Relaxed crystal structures

Cu5(BO3)Se (R32), relaxed in r2SCAN+rVV10:
{"group": "R32", "cell": {"a": 4.934, "c": 17.445}, "sites": [["Cu", "6c", 0, 0, 0.2096], ["Cu", "9d", 0.5025, 0, 0], ["B", "3b", 0, 0, 0.5], ["O", "9e", 0.2777, 0, 0.5], ["Se", "3a", 0, 0, 0]]}

Cu5(BO3)Se (P21/c), relaxed in r2SCAN+rVV10:
{"group": "P2_1/c", "cell": {"a": 4.057, "b": 18.805, "c": 8.572, "beta": 125.4}, "sites": [["B", "4e", -0.1682, 0.0645, 0.7047], ["O", "4e", 0.0724, 0.0045, 0.7789], ["O", "4e", 0.7303, 0.1009, 0.8092], ["O", "4e", 0.7074, 0.0885, 0.5271], ["Cu", "4e", 0.8621, 0.0554, 0.0332], ["Cu", "4e", 0.8085, 0.0468, 0.3653], ["Cu", "4e", 0.376, 0.1827, 0.7144], ["Cu", "4e", 0.2634, 0.1423, 0.3399], ["Cu", "4e", 0.1682, 0.2645, 0.4364], ["Se", "4e", -0.1061, 0.2736, 0.6166]]}

Cu5(BO3)Se (P1), relaxed in r2SCAN+rVV10:
{"group": "P1", "cell": {"a": 4.298, "b": 4.196, "c": 58.534, "alpha": 86.66, "beta": 90.66, "gamma": 89.22}, "sites": [["O", "1a", 0, 0, 0], ["B", "1a", 0.1122, 0.1875, 0.016], ["O", "1a", 0.4322, 0.2263, 0.0175], ["O", "1a", 0.9318, 0.3443, 0.0311], ["B", "1a", 0.6184, 0.3852, 0.0322], ["O", "1a", 0.4893, 0.5739, 0.0478], ["B", "1a", 0.6151, 0.7551, 0.0641], ["O", "1a", 0.9297, 0.7713, 0.0667], ["O", "1a", 0.4292, 0.9344, 0.0772], ["B", "1a", 0.1146, 0.9533, 0.0797], ["O", "1a", -0.0116, 0.1391, 0.0956], ["B", "1a", 0.1137, 0.3318, 0.1111], ["O", "1a", 0.4284, 0.3632, 0.1128], ["O", "1a", 0.9285, 0.5058, 0.1247], ["B", "1a", 0.6139, 0.5349, 0.1264], ["O", "1a", 0.4879, 0.7231, 0.1423], ["B", "1a", 0.6158, 0.9054, 0.1583], ["O", "1a", 0.9297, 0.9318, 0.1604], ["O", "1a", 0.4308, 0.0727, 0.1725], ["B", "1a", 0.1128, 0.0895, 0.1752], ["O", "1a", 0.0013, 0.2587, 0.1925], ["O", "1a", 0.4652, 0.7673, 0.2282], ["O", "1a", -0.0329, 0.2335, 0.2649], ["O", "1a", 0.472, 0.7058, 0.3003], ["O", "1a", -0.0223, 0.1757, 0.3367], ["O", "1a", 0.4837, 0.6466, 0.3721], ["O", "1a", -0.0106, 0.1165, 0.4085], ["O", "1a", 0.4954, 0.5874, 0.444], ["O", "1a", 0.0013, 0.0575, 0.4804], ["O", "1a", 0.5077, 0.528, 0.5158], ["O", "1a", 0.0168, 0.0014, 0.5521], ["O", "1a", 0.5318, 0.4638, 0.5878], ["Cu", "1a", 0.2312, 0.4914, 0.2123], ["Cu", "1a", 0.7312, 0.044, 0.2128], ["Cu", "1a", 0.7188, 0.4985, 0.2461], ["Cu", "1a", 0.2132, -0.0031, 0.2465], ["Cu", "1a", 0.2186, 0.47, 0.2826], ["Cu", "1a", 0.7196, -0.0298, 0.2826], ["Cu", "1a", 0.7249, 0.4406, 0.3185], ["Cu", "1a", 0.2249, -0.0592, 0.3185], ["Cu", "1a", 0.2307, 0.4112, 0.3544], ["Cu", "1a", 0.7307, -0.0889, 0.3544], ["Cu", "1a", 0.7366, 0.3815, 0.3903], ["Cu", "1a", 0.2365, -0.1184, 0.3903], ["Cu", "1a", 0.2425, 0.352, 0.4262], ["Cu", "1a", 0.7424, 0.8519, 0.4262], ["Cu", "1a", 0.7484, 0.3224, 0.4622], ["Cu", "1a", 0.2483, 0.8226, 0.4622], ["Cu", "1a", 0.2543, 0.2929, 0.4981], ["Cu", "1a", 0.7548, 0.7926, 0.4981], ["Cu", "1a", 0.7615, 0.2631, 0.5339], ["Cu", "1a", 0.2612, 0.7659, 0.5338], ["Cu", "1a", 0.2747, 0.2302, 0.5703], ["Cu", "1a", 0.7786, 0.736, 0.5708], ["Cu", "1a", 0.8457, 0.218, 0.6036], ["Cu", "1a", 0.2365, 0.7222, 0.6023], ["Se", "1a", 0.1403, 0.0059, 0.6339], ["Se", "1a", 0.476, 0.4394, 0.679], ["Se", "1a", 0.005, 0.0917, 0.7251], ["Se", "1a", 0.3226, 0.555, 0.7707], ["Se", "1a", -0.1682, -0.1817, 0.8166], ["Se", "1a", 0.5347, 0.2794, 0.8621], ["Se", "1a", 0.0396, -0.0631, 0.9083], ["Se", "1a", 0.3498, 0.4038, 0.9536], ["Cu", "1a", 0.65, 0.2026, 0.6449], ["Cu", "1a", -0.0412, 0.6473, 0.6646], ["Cu", "1a", 0.3316, -0.0835, 0.6953], ["Cu", "1a", 0.8264, 0.616, 0.7091], ["Cu", "1a", 0.5194, 0.9179, 0.7399], ["Cu", "1a", -0.1879, 0.4051, 0.756], ["Cu", "1a", 0.5008, 0.0506, 0.7858], ["Cu", "1a", 0.0008, 0.3193, 0.8012], ["Cu", "1a", 0.3235, -0.0315, 0.8313], ["Cu", "1a", 0.0411, 0.4576, 0.8475], ["Cu", "1a", 0.3681, -0.2408, 0.8774], ["Cu", "1a", 0.8768, 0.4601, 0.8921], ["Cu", "1a", 0.5566, 0.7389, 0.9224], ["Cu", "1a", -0.1539, 0.2312, 0.9398], ["Cu", "1a", 0.204, 0.8026, 0.9759], ["Cu", "1a", 0.6673, 0.1572, 0.9808]]}

Cu2Se (P41212), relaxed in r2SCAN+rVV10:
{"group": "P4_12_12", "cell": {"a": 4.154, "c": 11.389}, "sites": [["Se", "4a", 0.0755, 0.0755, 0], ["Cu", "8b", 0.5911, 0.2589, 0.0843]]}

Cu5(BO3)Se (P1), relaxed in r2SCAN+rVV10:
{"group": "P1", "cell": {"a": 4.21, "b": 4.072, "c": 61.89, "alpha": 86.72, "beta": 91.01, "gamma": 89.32}, "sites": [["O", "1a", 0, 0, 0], ["B", "1a", 0.1187, 0.1905, 0.0153], ["O", "1a", 0.4378, 0.2621, 0.0155], ["O", "1a", 0.9406, 0.3236, 0.0312], ["B", "1a", 0.6261, 0.4018, 0.0306], ["O", "1a", 0.5017, 0.6119, 0.0447], ["B", "1a", 0.6313, 0.7679, 0.0616], ["O", "1a", 0.9476, 0.743, 0.0664], ["O", "1a", 0.447, 0.9692, 0.0733], ["B", "1a", 0.1341, 0.9438, 0.0781], ["O", "1a", 1.0095, 0.098, 0.0951], ["B", "1a", 0.1322, 0.3145, 0.1089], ["O", "1a", 0.4426, 0.4035, 0.1078], ["O", "1a", 0.9465, 0.4529, 0.124], ["B", "1a", 0.6336, 0.5392, 0.1229], ["O", "1a", 0.5121, 0.7499, 0.1372], ["B", "1a", 0.6456, 0.8958, 0.1544], ["O", "1a", 0.9626, 0.877, 0.1586], ["O", "1a", 0.4638, 0.0775, 0.1676], ["B", "1a", 0.1453, 0.0584, 0.1719], ["O", "1a", 0.0354, 0.2113, 0.1892], ["O", "1a", 0.5025, 0.7217, 0.2244], ["O", "1a", 1.0072, 0.1853, 0.2604], ["O", "1a", 0.5151, 0.6562, 0.2955], ["O", "1a", 1.0252, 0.1254, 0.3314], ["O", "1a", 0.5349, 0.5943, 0.3665], ["O", "1a", 1.045, 0.0635, 0.4024], ["O", "1a", 0.5549, 0.5323, 0.4375], ["O", "1a", 0.0649, 0.0013, 0.4733], ["O", "1a", 0.575, 0.4698, 0.5085], ["O", "1a", 0.085, -0.061, 0.5442], ["O", "1a", 0.5986, 0.4031, 0.5792], ["Cu", "1a", 0.2653, 0.4487, 0.2083], ["Cu", "1a", 0.7704, -0.0097, 0.2086], ["Cu", "1a", 0.7572, 0.4517, 0.2421], ["Cu", "1a", 0.2525, 0.9515, 0.2423], ["Cu", "1a", 0.2604, 0.4209, 0.278], ["Cu", "1a", 0.7609, 0.9212, 0.278], ["Cu", "1a", 0.7702, 0.3906, 0.3134], ["Cu", "1a", 0.27, 0.891, 0.3134], ["Cu", "1a", 0.2801, 0.36, 0.3489], ["Cu", "1a", 0.7799, 0.8597, 0.3489], ["Cu", "1a", 0.7901, 0.3288, 0.3844], ["Cu", "1a", 0.2899, 0.8291, 0.3844], ["Cu", "1a", 0.3001, 0.2981, 0.4199], ["Cu", "1a", 0.7999, 0.7978, 0.4199], ["Cu", "1a", 0.81, 0.2667, 0.4554], ["Cu", "1a", 0.3098, 0.767, 0.4554], ["Cu", "1a", 0.3196, 0.2356, 0.4909], ["Cu", "1a", 0.8203, 0.7356, 0.4909], ["Cu", "1a", 0.8305, 0.2032, 0.5262], ["Cu", "1a", 0.3295, 0.7061, 0.5262], ["Cu", "1a", 0.3344, 0.1646, 0.5628], ["Cu", "1a", 0.8494, 0.6762, 0.5628], ["Cu", "1a", 0.9235, 0.1306, 0.5953], ["Cu", "1a", 0.2845, 0.6503, 0.5949], ["Cu", "1a", 0.4162, 0.1151, 0.6177], ["Cu", "1a", 0.8096, 0.6288, 0.6178], ["Cu", "1a", 0.9224, 0.1092, 0.6382], ["Cu", "1a", 0.3155, 0.6007, 0.6379], ["Cu", "1a", 0.4303, 0.0842, 0.6604], ["Cu", "1a", 0.8193, 0.5881, 0.6605], ["Se", "1a", 0.949, 0.0669, 0.6817], ["Cu", "1a", 0.8898, 0.549, 0.7043], ["Cu", "1a", 0.4117, 0.0149, 0.7405], ["Se", "1a", 0.3984, 0.5316, 0.7217], ["Se", "1a", 0.9148, -0.0026, 0.7613], ["Cu", "1a", 0.8836, 0.4782, 0.7833], ["Cu", "1a", 0.4397, -0.0153, 0.7846], ["Se", "1a", 0.3928, 0.4679, 0.8037], ["Se", "1a", 0.891, 0.9376, 0.8396], ["Cu", "1a", 0.7799, 0.4229, 0.8584], ["Cu", "1a", 0.3991, 0.9278, 0.8596], ["Se", "1a", 0.2949, 0.4112, 0.8795], ["Se", "1a", 0.7865, 0.8858, 0.9145], ["Cu", "1a", 0.5099, 0.3859, 0.9163], ["Cu", "1a", 0.279, 0.8719, 0.9338], ["Se", "1a", 0.3034, 0.3604, 0.9567], ["Cu", "1a", 0.2134, 0.8027, 0.9769], ["Cu", "1a", 0.7273, 0.2209, 0.9784]]}

Cu4OSe (Cmc21), relaxed in r2SCAN+rVV10:
{"group": "Cmc2_1", "cell": {"a": 5.117, "b": 6.764, "c": 10.327}, "sites": [["Cu", "4a", 0, 0.0632, 0], ["Cu", "4a", 0, 0.3382, 0.4018], ["Cu", "8b", 0.2486, 0.007, 0.2139], ["O", "4a", 0, 0.0827, 0.3354], ["Se", "4a", 0, 0.4058, 0.0451]]}

Cu5(BO3)Se (C2/m), relaxed in r2SCAN+rVV10:
{"group": "C2/m", "cell": {"a": 10.964, "b": 7.308, "c": 8.537, "beta": 126.34}, "sites": [["Cu", "4g", 0, 0.1764, 0], ["Cu", "8j", 0.0287, 0.2693, 0.3405], ["Cu", "8j", 0.2202, 0.1685, 0.6964], ["B", "4i", 0.2769, 0, 0.1482], ["O", "4i", 0.4314, 0, 0.2503], ["O", "8j", 0.2008, 0.1643, 0.0991], ["Se", "4i", 0.1645, 0, 0.4357]]}

Cu5(BO3)Se (P1), relaxed in r2SCAN+rVV10:
{"group": "P1", "cell": {"a": 4.324, "b": 4.245, "c": 56.846, "alpha": 88.2, "beta": 90.15, "gamma": 89.17}, "sites": [["O", "1a", 0, 0, 0], ["B", "1a", 0.1066, 0.1888, 0.0166], ["O", "1a", 0.4256, 0.2312, 0.0182], ["O", "1a", 0.9236, 0.3467, 0.0323], ["B", "1a", 0.6118, 0.3906, 0.0334], ["O", "1a", 0.482, 0.5844, 0.0494], ["B", "1a", 0.6044, 0.7736, 0.0659], ["O", "1a", 0.9172, 0.7925, 0.0685], ["O", "1a", 0.4153, 0.9567, 0.0792], ["B", "1a", 0.1017, 0.9793, 0.0815], ["O", "1a", -0.0254, 0.1753, 0.0975], ["B", "1a", 0.0965, 0.3748, 0.1132], ["O", "1a", 0.4097, 0.4044, 0.1151], ["O", "1a", 0.9081, 0.5566, 0.1267], ["B", "1a", 0.5948, 0.5843, 0.1286], ["O", "1a", 0.4679, 0.7804, 0.1447], ["B", "1a", 0.5923, 0.9726, 0.1607], ["O", "1a", 0.9045, 1.0017, 0.1628], ["O", "1a", 0.4041, 0.1459, 0.175], ["B", "1a", 0.0873, 0.1633, 0.1779], ["O", "1a", -0.0249, 0.3375, 0.1957], ["O", "1a", 0.4331, 0.8609, 0.2317], ["O", "1a", -0.0684, 0.3426, 0.2689], ["O", "1a", 0.4326, 0.8279, 0.3047], ["O", "1a", -0.0653, 0.3129, 0.3416], ["O", "1a", 0.4364, 0.7975, 0.3774], ["O", "1a", -0.0614, 0.2827, 0.4143], ["O", "1a", 0.4405, 0.7672, 0.4501], ["O", "1a", -0.058, 0.2516, 0.487], ["O", "1a", 0.4445, 0.7355, 0.5229], ["O", "1a", -0.0562, 0.2173, 0.5597], ["O", "1a", 0.4537, 0.6898, 0.5958], ["Cu", "1a", 0.2034, 0.5788, 0.2156], ["Cu", "1a", 0.6993, 0.1325, 0.2162], ["Cu", "1a", 0.6849, 0.5997, 0.2499], ["Cu", "1a", 0.1793, 0.098, 0.2503], ["Cu", "1a", 0.1813, 0.5858, 0.2868], ["Cu", "1a", 0.6821, 0.0857, 0.2868], ["Cu", "1a", 0.6838, 0.5701, 0.3231], ["Cu", "1a", 0.1836, 0.0707, 0.3231], ["Cu", "1a", 0.1857, 0.5554, 0.3595], ["Cu", "1a", 0.6854, 0.0551, 0.3595], ["Cu", "1a", 0.6877, 0.54, 0.3958], ["Cu", "1a", 0.1874, 0.0403, 0.3958], ["Cu", "1a", 0.1897, 0.5251, 0.4322], ["Cu", "1a", 0.6894, 1.0248, 0.4322], ["Cu", "1a", 0.6914, 0.5093, 0.4685], ["Cu", "1a", 0.191, 1.0096, 0.4685], ["Cu", "1a", 0.1936, 0.4934, 0.5049], ["Cu", "1a", 0.6929, 0.9937, 0.5049], ["Cu", "1a", 0.6958, 0.4778, 0.5412], ["Cu", "1a", 0.1932, 0.9775, 0.5411], ["Cu", "1a", 0.1942, 0.4551, 0.5782], ["Cu", "1a", 0.7031, 0.9484, 0.5778], ["Cu", "1a", 0.6669, 0.3637, 0.6127], ["Cu", "1a", 0.1818, 0.9964, 0.6094], ["Se", "1a", -0.1357, 0.0256, 0.6416], ["Se", "1a", 0.3832, 0.6409, 0.6841], ["Se", "1a", -0.2503, 1.1269, 0.7286], ["Se", "1a", 0.2543, 0.4666, 0.7731], ["Se", "1a", 0.8756, 0.9415, 0.8187], ["Se", "1a", 0.3335, 0.5461, 0.8625], ["Se", "1a", 0.8354, 0.8232, 0.9086], ["Se", "1a", 0.3645, 0.4217, 0.9538], ["Cu", "1a", 0.3638, 0.2481, 0.6522], ["Cu", "1a", -0.1218, 0.4973, 0.6653], ["Cu", "1a", 0.1969, 1.1496, 0.7006], ["Cu", "1a", -0.0942, 0.6483, 0.7093], ["Cu", "1a", 0.2365, 0.9242, 0.7448], ["Cu", "1a", -0.2598, 0.6339, 0.754], ["Cu", "1a", 0.4668, 0.9481, 0.788], ["Cu", "1a", 0.7482, 0.4422, 0.7985], ["Cu", "1a", 0.3707, 0.1697, 0.83], ["Cu", "1a", 0.8452, 0.404, 0.8458], ["Cu", "1a", 0.52, 1.0574, 0.8781], ["Cu", "1a", 0.0159, 0.3069, 0.8922], ["Cu", "1a", 0.3411, -0.0191, 0.9244], ["Cu", "1a", 0.86, 0.2174, 0.9396], ["Cu", "1a", 0.1909, 0.8908, 0.9696], ["Cu", "1a", 0.6657, 0.1701, 0.9819]]}

Cu3BO3 (R32), relaxed in r2SCAN+rVV10:
{"group": "R32", "cell": {"a": 9.212, "c": 2.874}, "sites": [["B", "3a", 0, 0, 0], ["O", "9d", 0.1491, 0, 0], ["Cu", "9d", 0.522, 0, 0]]}

Cu3BO3 (C2/m), relaxed in r2SCAN+rVV10:
{"group": "C2/m", "cell": {"a": 14.768, "b": 8.689, "c": 2.97, "beta": 97.87}, "sites": [["Cu", "4g", 0, 0.1449, 0], ["Cu", "8j", 0.1837, 0.3207, 0.2851], ["B", "4i", 0.1655, 0, 0.3463], ["O", "4i", 0.2506, 0, 0.6045], ["O", "8j", 0.1222, 0.1369, 0.2228]]}

Cu5(BO3)Se (Pnma), relaxed in r2SCAN+rVV10:
{"group": "Pnma", "cell": {"a": 5.363, "b": 7.761, "c": 11.344}, "sites": [["Cu", "4c", 0.146, 0.25, 0.2353], ["Cu", "8d", 0.0888, 0.0139, 0.6788], ["Cu", "8d", 0.1686, 0.5849, 0.9076], ["B", "4c", 0.4623, 0.25, 0.6495], ["O", "4c", 0.0319, 0.25, 0.7352], ["O", "8d", 0.0771, 0.5978, 0.089], ["Se", "4c", 0.4494, 0.25, 0.0722]]}
